Relaxed structures from a DFT study of the asymmetric 24.7° tilt grain boundary about [110], (-6 6 5)/(-7 7 1) in fcc Cu

They can include metastable forms and reference structures, such as a clean host or a free molecule. Learned potentials proposed many of the starting structures, and made any amorphous part.

A form of the boundary (Cu362), relaxed in r2SCAN:
362
Lattice="5.0567 0 0.0003 0 25.0293 0.0041 2.5123 -4.1186 33.3064" pbc="T T T"
Cu 0 12.515 0
Cu 2.528 12.515 0
Cu 1.266 10.338 0.263
Cu 3.794 10.338 0.263
Cu 2.531 8.154 0.484
Cu 5.059 8.154 0.484
Cu 1.266 5.968 0.7
Cu 3.794 5.968 0.7
Cu 2.529 3.77 0.863
Cu 5.058 3.77 0.863
Cu 1.263 1.563 0.969
Cu 3.791 1.563 0.969
Cu 1.259 22.161 1.141
Cu 3.788 22.161 1.141
Cu 2.525 24.382 1.052
Cu 5.054 24.382 1.052
Cu 2.524 19.957 1.29
Cu 5.052 19.957 1.29
Cu 1.26 17.785 1.511
Cu 3.788 17.785 1.511
Cu 2.525 15.6 1.722
Cu 5.054 15.6 1.722
Cu 1.262 13.408 1.958
Cu 3.79 13.408 1.958
Cu 2.528 11.241 2.251
Cu 5.056 11.241 2.251
Cu 1.264 9.058 2.479
Cu 3.793 9.058 2.479
Cu 2.527 6.87 2.691
Cu 5.056 6.87 2.691
Cu 1.262 4.663 2.87
Cu 3.791 4.663 2.87
Cu 2.524 2.454 3
Cu 5.052 2.454 3
Cu 1.259 0.265 3.084
Cu 3.788 0.265 3.084
Cu 2.522 23.067 3.133
Cu 5.05 23.068 3.133
Cu 1.258 20.848 3.265
Cu 3.786 20.848 3.264
Cu 2.523 18.697 3.52
Cu 5.051 18.696 3.519
Cu 1.259 16.527 3.708
Cu 3.787 16.527 3.708
Cu 2.524 14.311 3.902
Cu 5.052 14.311 3.902
Cu 1.261 12.157 4.238
Cu 3.79 12.157 4.238
Cu 2.526 9.968 4.474
Cu 5.054 9.968 4.474
Cu 1.26 7.781 4.689
Cu 3.789 7.781 4.688
Cu 2.525 5.575 4.864
Cu 5.053 5.574 4.866
Cu 1.257 3.319 5.013
Cu 3.785 3.319 5.013
Cu 1.254 23.955 5.129
Cu 3.783 23.955 5.129
Cu 2.52 1.136 5.171
Cu 5.048 1.136 5.17
Cu 2.519 21.714 5.204
Cu 5.047 21.714 5.204
Cu 1.255 19.586 5.547
Cu 3.783 19.586 5.547
Cu 2.52 17.469 5.73
Cu 5.048 17.469 5.73
Cu 1.256 15.227 5.814
Cu 3.785 15.227 5.814
Cu 2.522 13.114 6.225
Cu 5.05 13.114 6.225
Cu 1.259 10.899 6.449
Cu 3.787 10.899 6.449
Cu 2.522 8.695 6.703
Cu 5.05 8.695 6.703
Cu 2.518 4.24 6.943
Cu 5.046 4.238 6.944
Cu 1.259 6.544 6.874
Cu 3.788 6.544 6.874
Cu 1.254 22.544 7.108
Cu 3.782 22.544 7.108
Cu 2.516 -0.34 7.206
Cu 5.044 -0.34 7.206
Cu 1.252 1.915 7.287
Cu 3.78 1.915 7.287
Cu 2.518 20.4 7.555
Cu 5.047 20.4 7.555
Cu 2.518 16.102 7.694
Cu 5.047 16.102 7.694
Cu 1.254 18.289 7.973
Cu 3.783 18.289 7.973
Cu 1.256 14.053 8.288
Cu 3.784 14.053 8.288
Cu 2.522 11.913 8.382
Cu 5.051 11.913 8.382
Cu 1.254 9.628 8.648
Cu 3.783 9.628 8.648
Cu 1.248 5.244 8.876
Cu 3.776 5.244 8.876
Cu 2.513 3.172 9.122
Cu 5.042 3.173 9.125
Cu 2.517 7.433 9.124
Cu 5.045 7.433 9.125
Cu 2.521 22.312 9.128
Cu 5.049 22.312 9.128
Cu 2.526 0.706 9.354
Cu 5.055 0.707 9.354
Cu 1.253 16.415 9.688
Cu 3.782 16.415 9.688
Cu 1.256 20.187 9.809
Cu 3.785 20.187 9.809
Cu 2.515 10.779 10.444
Cu 5.043 10.779 10.445
Cu 1.259 -1.151 10.489
Cu 3.787 -1.151 10.489
Cu 2.519 14.388 10.493
Cu 5.047 14.388 10.493
Cu 2.519 18.228 10.833
Cu 5.048 18.228 10.833
Cu 1.257 2.192 10.941
Cu 3.784 2.192 10.941
Cu 1.26 6.028 11.084
Cu 3.788 6.029 11.083
Cu 1.252 8.719 11.065
Cu 3.78 8.719 11.065
Cu 2.522 21.817 11.463
Cu 5.05 21.817 11.463
Cu 1.252 12.539 11.647
Cu 3.78 12.539 11.647
Cu 2.521 0.358 11.983
Cu 5.049 0.359 11.983
Cu 1.257 16.2 12.029
Cu 3.786 16.2 12.029
Cu 2.522 4.003 12.07
Cu 5.05 4.003 12.069
Cu 1.256 19.837 12.358
Cu 3.784 19.837 12.358
Cu 2.522 7.343 12.694
Cu 5.05 7.343 12.693
Cu 2.519 10.588 12.809
Cu 5.047 10.588 12.809
Cu 1.256 -1.59 12.959
Cu 3.785 -1.59 12.959
Cu 2.518 14.256 13.029
Cu 5.046 14.256 13.028
Cu 1.258 2.072 13.377
Cu 3.786 2.072 13.377
Cu 2.52 17.901 13.394
Cu 5.049 17.901 13.394
Cu 1.257 5.437 13.68
Cu 3.785 5.437 13.68
Cu 2.52 21.469 13.917
Cu 5.049 21.469 13.917
Cu 1.256 8.89 14.07
Cu 3.785 8.89 14.07
Cu 1.256 12.355 14.158
Cu 3.785 12.355 14.157
Cu 2.522 0.084 14.425
Cu 5.05 0.084 14.425
Cu 1.255 15.957 14.482
Cu 3.784 15.957 14.482
Cu 2.522 3.624 14.833
Cu 5.05 3.624 14.833
Cu 1.255 19.528 14.889
Cu 3.784 19.528 14.889
Cu 2.52 7.026 15.195
Cu 5.049 7.026 15.195
Cu 1.258 -1.897 15.417
Cu 3.786 -1.897 15.417
Cu 2.521 10.552 15.389
Cu 5.05 10.552 15.389
Cu 2.521 14.058 15.552
Cu 5.049 14.058 15.552
Cu 1.257 1.706 15.895
Cu 3.786 1.706 15.895
Cu 2.52 17.608 15.921
Cu 5.048 17.608 15.921
Cu 1.258 5.199 16.307
Cu 3.786 5.199 16.307
Cu 2.521 21.161 16.401
Cu 5.05 21.161 16.4
Cu 1.258 8.69 16.583
Cu 3.786 8.69 16.583
Cu 3.785 12.226 16.724
Cu 6.313 12.226 16.724
Cu 2.521 -0.245 16.907
Cu 5.05 -0.245 16.906
Cu 3.785 15.717 17
Cu 6.313 15.717 17
Cu 2.523 3.308 17.386
Cu 5.051 3.308 17.386
Cu 3.786 19.21 17.412
Cu 6.314 19.21 17.411
Cu 2.522 6.858 17.755
Cu 5.051 6.858 17.755
Cu 2.522 10.364 17.918
Cu 5.05 10.364 17.918
Cu 3.785 22.813 17.89
Cu 6.313 22.813 17.89
Cu 2.522 13.89 18.112
Cu 5.051 13.89 18.112
Cu 3.787 1.388 18.418
Cu 6.316 1.388 18.418
Cu 2.521 17.293 18.474
Cu 5.049 17.292 18.474
Cu 3.788 4.959 18.825
Cu 6.316 4.959 18.825
Cu 2.521 20.832 18.882
Cu 5.049 20.832 18.882
Cu 3.787 8.561 19.149
Cu 6.315 8.561 19.149
Cu 3.786 12.026 19.237
Cu 6.315 12.026 19.237
Cu 2.523 -0.553 19.39
Cu 5.051 -0.553 19.39
Cu 3.786 15.479 19.627
Cu 6.315 15.479 19.627
Cu 2.523 3.015 19.912
Cu 5.051 3.015 19.912
Cu 3.785 18.844 19.93
Cu 6.313 18.844 19.93
Cu 2.525 6.66 20.278
Cu 5.053 6.66 20.278
Cu 3.786 22.507 20.348
Cu 6.315 22.507 20.347
Cu 2.524 10.328 20.498
Cu 5.052 10.328 20.498
Cu 2.522 13.573 20.613
Cu 5.05 13.573 20.613
Cu 3.787 1.079 20.949
Cu 6.315 1.079 20.949
Cu 2.521 16.913 21.238
Cu 5.049 16.913 21.237
Cu 3.786 4.716 21.278
Cu 6.314 4.716 21.278
Cu 2.522 20.558 21.324
Cu 5.05 20.558 21.323
Cu 3.791 8.377 21.66
Cu 6.319 8.377 21.66
Cu 2.521 -0.901 21.844
Cu 5.049 -0.901 21.844
Cu 3.791 12.197 22.242
Cu 6.319 12.198 22.242
Cu 3.783 14.888 22.223
Cu 6.312 14.888 22.223
Cu 3.787 18.724 22.366
Cu 6.315 18.724 22.366
Cu 2.524 2.688 22.474
Cu 5.052 2.688 22.474
Cu 2.524 6.529 22.814
Cu 5.052 6.528 22.813
Cu 3.784 22.067 22.818
Cu 6.312 22.067 22.818
Cu 2.528 10.137 22.862
Cu 5.056 10.137 22.862
Cu 3.787 0.729 23.498
Cu 6.315 0.729 23.498
Cu 3.789 4.501 23.619
Cu 6.318 4.501 23.619
Cu 2.516 20.209 23.953
Cu 5.045 20.21 23.952
Cu 2.522 -1.396 24.179
Cu 5.05 -1.396 24.179
Cu 2.526 13.483 24.182
Cu 5.054 13.483 24.182
Cu 2.529 17.743 24.182
Cu 5.058 17.744 24.185
Cu 3.795 15.672 24.431
Cu 6.323 15.672 24.431
Cu 3.788 11.288 24.659
Cu 6.317 11.288 24.659
Cu 2.52 9.003 24.925
Cu 5.049 9.003 24.925
Cu 3.787 6.863 25.019
Cu 6.315 6.863 25.019
Cu 3.788 2.627 25.334
Cu 6.317 2.627 25.334
Cu 2.524 4.814 25.613
Cu 5.053 4.814 25.613
Cu 2.525 0.516 25.752
Cu 5.053 0.516 25.752
Cu 3.791 19.001 26.02
Cu 6.319 19.001 26.02
Cu 2.527 21.256 26.101
Cu 5.055 21.256 26.1
Cu 3.789 -1.628 26.198
Cu 6.317 -1.628 26.198
Cu 3.783 14.372 26.433
Cu 6.312 14.372 26.432
Cu 2.525 16.678 26.362
Cu 5.053 16.677 26.364
Cu 2.521 12.221 26.604
Cu 5.049 12.221 26.604
Cu 3.784 10.017 26.858
Cu 6.312 10.017 26.858
Cu 2.521 7.802 27.082
Cu 5.049 7.802 27.082
Cu 3.786 5.689 27.493
Cu 6.315 5.689 27.493
Cu 2.523 3.447 27.577
Cu 5.051 3.447 27.577
Cu 3.788 1.33 27.76
Cu 6.316 1.33 27.76
Cu 2.524 -0.798 28.103
Cu 5.052 -0.798 28.103
Cu 2.523 19.78 28.137
Cu 5.051 19.78 28.136
Cu 3.788 -3.038 28.177
Cu 6.317 -3.038 28.177
Cu 3.786 17.597 28.294
Cu 6.314 17.597 28.294
Cu 2.518 15.342 28.441
Cu 5.047 15.341 28.443
Cu 3.782 13.135 28.618
Cu 6.311 13.135 28.618
Cu 2.517 10.948 28.833
Cu 5.045 10.948 28.833
Cu 3.782 8.759 29.069
Cu 6.31 8.759 29.068
Cu 2.519 6.605 29.405
Cu 5.048 6.605 29.405
Cu 3.784 4.389 29.599
Cu 6.312 4.389 29.599
Cu 2.52 2.22 29.787
Cu 5.049 2.22 29.787
Cu 3.785 0.068 30.042
Cu 6.313 0.069 30.042
Cu 2.521 -2.151 30.174
Cu 5.049 -2.151 30.174
Cu 3.783 20.651 30.223
Cu 6.312 20.651 30.222
Cu 2.519 18.462 30.307
Cu 5.047 18.462 30.307
Cu 3.78 16.253 30.437
Cu 6.309 16.253 30.437
Cu 2.515 14.046 30.616
Cu 5.044 14.046 30.616
Cu 3.779 11.858 30.828
Cu 6.307 11.858 30.828
Cu 2.515 9.675 31.056
Cu 5.043 9.675 31.056
Cu 3.781 7.508 31.349
Cu 6.309 7.508 31.349
Cu 2.518 5.316 31.585
Cu 5.046 5.316 31.584
Cu 3.783 3.131 31.796
Cu 6.312 3.131 31.796
Cu 2.519 0.959 32.017
Cu 5.047 0.959 32.017
Cu 3.783 -1.245 32.166
Cu 6.312 -1.245 32.165
Cu 2.517 -3.466 32.255
Cu 5.046 -3.466 32.255
Cu 3.78 19.353 32.338
Cu 6.309 19.353 32.338
Cu 2.513 17.146 32.444
Cu 5.042 17.146 32.444
Cu 3.777 14.948 32.607
Cu 6.306 14.948 32.607
Cu 2.512 12.763 32.823
Cu 5.041 12.762 32.823
Cu 3.777 10.578 33.044
Cu 6.305 10.578 33.044

A form of the boundary (Cu338), relaxed in r2SCAN:
338
Lattice="5.0567 0 0.0024 0 25.0293 0.0102 -1.2711 7.1684 31.1268" pbc="T T T"
Cu 0 0 0
Cu 2.528 0 0
Cu 1.264 22.871 0.31
Cu 3.792 22.871 0.31
Cu -0.001 20.676 0.539
Cu 2.528 20.676 0.539
Cu 1.264 18.477 0.732
Cu 3.793 18.477 0.732
Cu -0.001 16.288 0.907
Cu 2.528 16.288 0.907
Cu -0.001 11.835 1.008
Cu 2.528 11.835 1.008
Cu 1.266 14.091 0.998
Cu 3.794 14.091 0.998
Cu 1.263 9.606 1.093
Cu 3.792 9.606 1.093
Cu -0.001 7.447 1.288
Cu 2.528 7.447 1.289
Cu 1.264 5.277 1.455
Cu 3.793 5.277 1.455
Cu 0 3.065 1.647
Cu 2.528 3.065 1.647
Cu 1.264 0.923 2
Cu 3.792 0.923 2
Cu -0.002 23.78 2.283
Cu 2.527 23.78 2.283
Cu 1.263 21.6 2.535
Cu 3.792 21.6 2.535
Cu 0.001 19.398 2.726
Cu 2.529 19.398 2.726
Cu 1.262 17.145 2.905
Cu 3.79 17.145 2.905
Cu -0.005 10.462 3.046
Cu 2.524 10.462 3.046
Cu 1.261 12.723 3.001
Cu 3.79 12.723 3.001
Cu -0.002 14.95 3.065
Cu 2.527 14.95 3.065
Cu 1.26 8.321 3.327
Cu 3.789 8.32 3.327
Cu -0.004 6.206 3.492
Cu 2.524 6.206 3.492
Cu 1.259 3.983 3.571
Cu 3.788 3.983 3.571
Cu -0.005 1.886 4.001
Cu 2.523 1.886 4.001
Cu 1.258 24.713 4.242
Cu 3.786 24.713 4.242
Cu -0.006 22.526 4.546
Cu 2.522 22.526 4.546
Cu 1.259 20.378 4.739
Cu 3.787 20.378 4.739
Cu -0.007 18.091 4.819
Cu 2.521 18.091 4.819
Cu 1.257 11.298 4.95
Cu 3.785 11.298 4.95
Cu -0.008 13.45 5.074
Cu 2.52 13.45 5.074
Cu 1.257 15.738 5.156
Cu 3.785 15.738 5.156
Cu -0.006 9.115 5.339
Cu 2.522 9.115 5.339
Cu -0.006 4.842 5.469
Cu 2.522 4.842 5.469
Cu 1.257 7.003 5.747
Cu 3.786 7.003 5.747
Cu 1.258 2.817 6.099
Cu 3.786 2.816 6.099
Cu -0.007 25.721 6.165
Cu 2.522 25.721 6.165
Cu 1.257 23.489 6.49
Cu 3.785 23.489 6.49
Cu 1.256 19.1 6.768
Cu 3.784 19.1 6.768
Cu -0.009 10.955 6.944
Cu 2.519 10.955 6.944
Cu -0.007 17.024 6.97
Cu 2.521 17.024 6.97
Cu -0.006 21.298 6.967
Cu 2.522 21.298 6.968
Cu -0.005 14.543 7.183
Cu 2.523 14.543 7.183
Cu 1.257 5.109 7.489
Cu 3.785 5.109 7.489
Cu 1.257 8.838 7.609
Cu 3.785 8.838 7.609
Cu 1.258 12.603 8.207
Cu 3.786 12.603 8.207
Cu -0.006 3.096 8.341
Cu 2.523 3.096 8.341
Cu -0.006 24.694 8.288
Cu 2.523 24.694 8.288
Cu -0.006 6.901 8.67
Cu 2.522 6.901 8.67
Cu 1.259 16.019 8.754
Cu 3.787 16.019 8.754
Cu 1.261 22.625 8.887
Cu 3.79 22.625 8.887
Cu 1.263 19.972 8.953
Cu 3.791 19.972 8.952
Cu -0.003 10.502 9.25
Cu 2.526 10.502 9.25
Cu 1.26 26.362 9.592
Cu 3.788 26.362 9.592
Cu -0.004 14.123 9.715
Cu 2.524 14.123 9.716
Cu -0.002 17.869 9.843
Cu 2.526 17.869 9.843
Cu 1.263 4.905 9.862
Cu 3.791 4.905 9.862
Cu 1.261 8.525 10.165
Cu 3.79 8.525 10.165
Cu -0.001 21.313 10.562
Cu 2.527 21.313 10.562
Cu 1.262 12.157 10.68
Cu 3.79 12.157 10.68
Cu 0.001 24.422 10.681
Cu 2.529 24.422 10.68
Cu -0.001 3.025 10.95
Cu 2.527 3.025 10.95
Cu 1.264 15.845 11.128
Cu 3.792 15.845 11.128
Cu -0.001 6.6 11.237
Cu 2.527 6.6 11.237
Cu 1.266 19.337 11.457
Cu 3.794 19.337 11.457
Cu -0.001 10.18 11.683
Cu 2.527 10.18 11.683
Cu 1.264 22.804 12.012
Cu 3.792 22.804 12.012
Cu 0.001 13.838 12.137
Cu 2.53 13.838 12.137
Cu 1.267 26.176 12.102
Cu 3.795 26.176 12.102
Cu 1.266 4.699 12.377
Cu 3.795 4.699 12.377
Cu 0 17.448 12.521
Cu 2.529 17.448 12.521
Cu 1.264 8.244 12.698
Cu 3.792 8.244 12.698
Cu 0.002 20.895 13.029
Cu 2.53 20.895 13.029
Cu 1.266 11.862 13.132
Cu 3.794 11.862 13.132
Cu 0.003 24.441 13.365
Cu 2.531 24.441 13.365
Cu 0.004 27.861 13.517
Cu 2.532 27.861 13.517
Cu 1.266 15.486 13.581
Cu 3.794 15.486 13.581
Cu 0.002 6.347 13.796
Cu 2.531 6.347 13.796
Cu 1.266 19 14.03
Cu 3.794 19 14.03
Cu 0.002 9.911 14.157
Cu 2.531 9.911 14.157
Cu 1.268 22.549 14.484
Cu 3.796 22.549 14.484
Cu 0.002 13.522 14.596
Cu 2.531 13.522 14.596
Cu 1.268 26.086 14.757
Cu 3.796 26.086 14.757
Cu 1.268 4.484 14.951
Cu 3.796 4.484 14.951
Cu 0.003 17.078 15.051
Cu 2.531 17.078 15.051
Cu 1.268 7.994 15.226
Cu 3.796 7.994 15.226
Cu 0.004 20.628 15.52
Cu 2.533 20.628 15.52
Cu 1.268 11.583 15.605
Cu 3.796 11.583 15.604
Cu 0.004 24.216 15.899
Cu 2.533 24.216 15.899
Cu 1.269 15.133 16.073
Cu 3.797 15.133 16.073
Cu 0.004 27.727 16.174
Cu 2.533 27.727 16.174
Cu 0.004 6.124 16.367
Cu 2.532 6.124 16.367
Cu 1.27 18.688 16.528
Cu 3.798 18.688 16.528
Cu 0.004 9.661 16.641
Cu 2.532 9.661 16.641
Cu 1.27 22.299 16.968
Cu 3.798 22.299 16.968
Cu 0.006 13.21 17.094
Cu 2.535 13.21 17.094
Cu 1.27 25.864 17.329
Cu 3.798 25.864 17.329
Cu 0.006 16.725 17.543
Cu 2.534 16.725 17.543
Cu 1.268 4.349 17.608
Cu 3.797 4.349 17.608
Cu 1.269 7.769 17.76
Cu 3.798 7.769 17.76
Cu 0.006 20.349 17.992
Cu 2.534 20.349 17.992
Cu 1.27 11.315 18.095
Cu 3.799 11.315 18.095
Cu 0.008 23.966 18.427
Cu 2.536 23.966 18.427
Cu 1.272 14.762 18.603
Cu 3.8 14.762 18.603
Cu 0.006 27.511 18.748
Cu 2.534 27.511 18.748
Cu 0.005 6.034 19.023
Cu 2.534 6.034 19.023
Cu 1.27 18.373 18.987
Cu 3.799 18.373 18.987
Cu 0.008 9.407 19.113
Cu 2.536 9.407 19.113
Cu 1.273 22.031 19.441
Cu 3.801 22.031 19.441
Cu 0.006 12.874 19.667
Cu 2.535 12.874 19.667
Cu 1.273 25.611 19.887
Cu 3.802 25.611 19.887
Cu 0.008 16.366 19.996
Cu 2.536 16.366 19.996
Cu 1.273 29.185 20.175
Cu 3.801 29.185 20.175
Cu 1.271 7.789 20.444
Cu 3.799 7.789 20.444
Cu 0.01 20.054 20.444
Cu 2.538 20.054 20.444
Cu 1.273 10.897 20.562
Cu 3.801 10.897 20.562
Cu 0.011 23.686 20.96
Cu 2.539 23.686 20.96
Cu 1.274 14.342 21.282
Cu 3.802 14.342 21.282
Cu 0.009 27.305 21.263
Cu 2.538 27.305 21.263
Cu 1.276 18.088 21.409
Cu 3.804 18.088 21.409
Cu 0.012 5.848 21.532
Cu 2.54 5.848 21.532
Cu 1.275 21.708 21.874
Cu 3.803 21.708 21.874
Cu 0.01 9.585 22.238
Cu 2.539 9.585 22.238
Cu 0.009 12.239 22.172
Cu 2.538 12.239 22.172
Cu 0.013 16.191 22.371
Cu 2.542 16.191 22.371
Cu 1.278 25.309 22.454
Cu 3.806 25.309 22.454
Cu 1.278 7.517 22.837
Cu 3.806 7.517 22.837
Cu 1.278 29.114 22.783
Cu 3.806 29.115 22.783
Cu 0.014 19.608 22.917
Cu 2.543 19.608 22.917
Cu 0.015 23.372 23.516
Cu 2.543 23.372 23.516
Cu 0.015 27.101 23.635
Cu 2.544 27.101 23.635
Cu 1.277 17.667 23.941
Cu 3.805 17.667 23.942
Cu 1.278 10.913 24.157
Cu 3.806 10.913 24.157
Cu 1.279 15.187 24.154
Cu 3.807 15.187 24.154
Cu 1.281 21.255 24.18
Cu 3.809 21.255 24.18
Cu 0.016 13.11 24.357
Cu 2.545 13.11 24.356
Cu 0.015 8.722 24.634
Cu 2.543 8.722 24.634
Cu 1.279 6.49 24.96
Cu 3.807 6.49 24.96
Cu 0.014 29.394 25.026
Cu 2.542 29.394 25.026
Cu 0.015 25.207 25.378
Cu 2.543 25.207 25.378
Cu 1.278 27.368 25.656
Cu 3.807 27.368 25.656
Cu 1.278 23.096 25.785
Cu 3.806 23.096 25.785
Cu 0.015 16.473 25.968
Cu 2.544 16.473 25.968
Cu 1.28 18.761 26.05
Cu 3.808 18.761 26.05
Cu 0.015 20.913 26.174
Cu 2.544 20.913 26.174
Cu 1.279 14.119 26.306
Cu 3.807 14.119 26.306
Cu 0.013 11.833 26.386
Cu 2.541 11.833 26.386
Cu 1.278 9.684 26.579
Cu 3.806 9.684 26.579
Cu 0.014 7.498 26.882
Cu 2.542 7.498 26.882
Cu 1.277 30.325 27.123
Cu 3.806 30.325 27.123
Cu 1.276 26.004 27.632
Cu 3.804 26.004 27.633
Cu 0.013 28.228 27.554
Cu 2.541 28.228 27.554
Cu 0.012 23.89 27.797
Cu 2.54 23.89 27.797
Cu 1.274 17.26 28.06
Cu 3.802 17.26 28.06
Cu 0.011 19.487 28.123
Cu 2.539 19.487 28.123
Cu 1.277 21.749 28.078
Cu 3.805 21.749 28.078
Cu 0.01 15.066 28.219
Cu 2.538 15.066 28.219
Cu 1.271 12.812 28.399
Cu 3.8 12.812 28.399
Cu 0.008 10.61 28.59
Cu 2.537 10.61 28.59
Cu 1.274 8.43 28.842
Cu 3.802 8.43 28.842
Cu 0.008 31.288 29.124
Cu 2.536 31.287 29.124
Cu 1.272 29.145 29.477
Cu 3.801 29.145 29.477
Cu 0.008 26.934 29.669
Cu 2.536 26.934 29.669
Cu 1.273 24.763 29.836
Cu 3.801 24.763 29.836
Cu 0.009 22.604 30.032
Cu 2.537 22.604 30.032
Cu 0.006 18.119 30.127
Cu 2.535 18.119 30.127
Cu 1.272 20.375 30.116
Cu 3.801 20.375 30.116
Cu 1.273 15.922 30.217
Cu 3.801 15.922 30.217
Cu 0.008 13.734 30.392
Cu 2.536 13.734 30.392
Cu 1.273 11.534 30.585
Cu 3.801 11.534 30.585
Cu 0.008 9.34 30.814
Cu 2.537 9.34 30.814
